Relaxed surfaces of YbGaInNi (Pnma)

Miller indices refer to the conventional cell with roughly a = 7.1 Å, b = 4.2 Å, c = 9.9 Å. A slab's termination, or an adsorbate's site, needn't be the most stable one. Unless it was free, the lattice is the bulk crystal's, which may come from another functional.

A (001) slab (4 Ga, 4 In, 4 Ni and 4 Yb atoms), relaxed in RPBE:
16
Lattice="4.2439 0 0 0 7.3379 0 0 0 24.29" pbc="T T F"
Yb 3.183 5.255 7.8
In 1.061 0.425 8.309
Ga 1.061 3.221 8.699
Ni 3.183 2.034 9.19
Ni 1.061 5.388 9.874
In 3.183 7.018 10.601
Ga 3.183 4.074 10.655
Yb 1.061 1.935 11.537
Yb 1.061 5.604 12.753
Ga 3.183 0.405 13.635
In 3.183 3.35 13.689
Ni 1.061 1.719 14.416
Ni 3.183 5.703 15.1
Ga 1.061 6.89 15.591
In 1.061 4.094 15.981
Yb 3.183 1.586 16.49

A (001) slab with H added as an adsorbate (8 Ga, 1 H, 8 In, 8 Ni and 8 Yb atoms), relaxed in RPBE with the first 18 atoms held:
33
Lattice="4.2439 7.3379 0 -4.2439 7.3379 0 0 0 24.29" pbc="T T F"
Yb -1.061 5.255 6.55
Yb -1.061 12.593 6.55
In -3.183 7.763 7.059
In 1.061 7.763 7.059
Ga 1.061 3.221 7.449
Ga 1.061 10.559 7.449
Ni -1.061 2.034 7.94
Ni -1.061 9.372 7.94
Ni 1.061 5.388 8.624
Ni 1.061 12.726 8.624
Ga -1.061 4.074 9.405
In -1.061 7.018 9.351
In 3.183 7.018 9.351
Ga -1.061 11.412 9.405
Yb 1.061 1.935 10.287
Yb 1.061 9.273 10.287
Yb -3.183 5.604 11.503
Yb 1.061 5.604 11.503
Ga -1.058 7.725 12.373
Ga 3.181 7.751 12.369
In -1.066 10.659 12.414
In -1.056 3.4 12.489
Ni -3.186 9.043 13.174
Ni 1.065 9.047 13.169
Ni 3.199 5.664 13.839
Ni -1.054 5.745 14.045
Ga -3.248 6.898 14.343
Ga 1.142 6.895 14.321
In 1.142 4.076 14.749
In 0.979 11.4 14.738
Yb -1.057 8.819 15.243
Yb 3.186 8.993 15.251
H -1.282 6.503 15.411

A (001) slab with H added as an adsorbate (8 Ga, 1 H, 8 In, 8 Ni and 8 Yb atoms), relaxed in RPBE with the first 18 atoms held:
33
Lattice="4.2439 7.3379 0 -4.2439 7.3379 0 0 0 24.29" pbc="T T F"
Yb -1.061 5.255 6.55
Yb -1.061 12.593 6.55
In -3.183 7.763 7.059
In 1.061 7.763 7.059
Ga 1.061 3.221 7.449
Ga 1.061 10.559 7.449
Ni -1.061 2.034 7.94
Ni -1.061 9.372 7.94
Ni 1.061 5.388 8.624
Ni 1.061 12.726 8.624
Ga -1.061 4.074 9.405
In -1.061 7.018 9.351
In 3.183 7.018 9.351
Ga -1.061 11.412 9.405
Yb 1.061 1.935 10.287
Yb 1.061 9.273 10.287
Yb -3.183 5.604 11.503
Yb 1.061 5.604 11.503
In -1.053 3.341 12.446
Ga -1.075 7.747 12.395
Ga 3.197 7.747 12.395
In -1.069 10.679 12.446
Ni 1.061 9.007 13.08
Ni -3.183 9.03 13.215
Ni -1.074 5.689 13.841
Ni 3.196 5.689 13.841
Ga 1.061 6.77 14.373
Ga -3.183 6.866 14.39
In 1.061 11.39 14.705
In 1.061 4 14.78
Yb -0.952 8.834 15.281
Yb 3.074 8.834 15.281
H 1.061 7.699 15.917

A (001) slab with H added as an adsorbate (8 Ga, 1 H, 8 In, 8 Ni and 8 Yb atoms), relaxed in RPBE with the first 18 atoms held:
33
Lattice="4.2439 7.3379 0 -4.2439 7.3379 0 0 0 24.29" pbc="T T F"
Yb -1.061 5.255 6.55
Yb -1.061 12.593 6.55
In -3.183 7.763 7.059
In 1.061 7.763 7.059
Ga 1.061 3.221 7.449
Ga 1.061 10.559 7.449
Ni -1.061 2.034 7.94
Ni -1.061 9.372 7.94
Ni 1.061 5.388 8.624
Ni 1.061 12.726 8.624
Ga -1.061 4.074 9.405
In -1.061 7.018 9.351
In 3.183 7.018 9.351
Ga -1.061 11.412 9.405
Yb 1.061 1.935 10.287
Yb 1.061 9.273 10.287
Yb -3.183 5.604 11.503
Yb 1.061 5.604 11.503
In -1.061 3.382 12.419
Ga -1.061 7.702 12.444
Ga 3.183 7.781 12.38
In -1.062 10.684 12.404
Ni -3.186 9.124 13.183
Ni 1.063 9.124 13.182
Ni 3.182 5.743 13.844
Ni -1.061 5.666 14.031
Ga -3.217 6.95 14.325
Ga 1.095 6.951 14.326
In 1.178 4.138 14.766
In 0.945 11.476 14.766
Yb 3.182 9.082 15.245
H -1.054 4.734 15.323
Yb -1.061 8.923 15.267
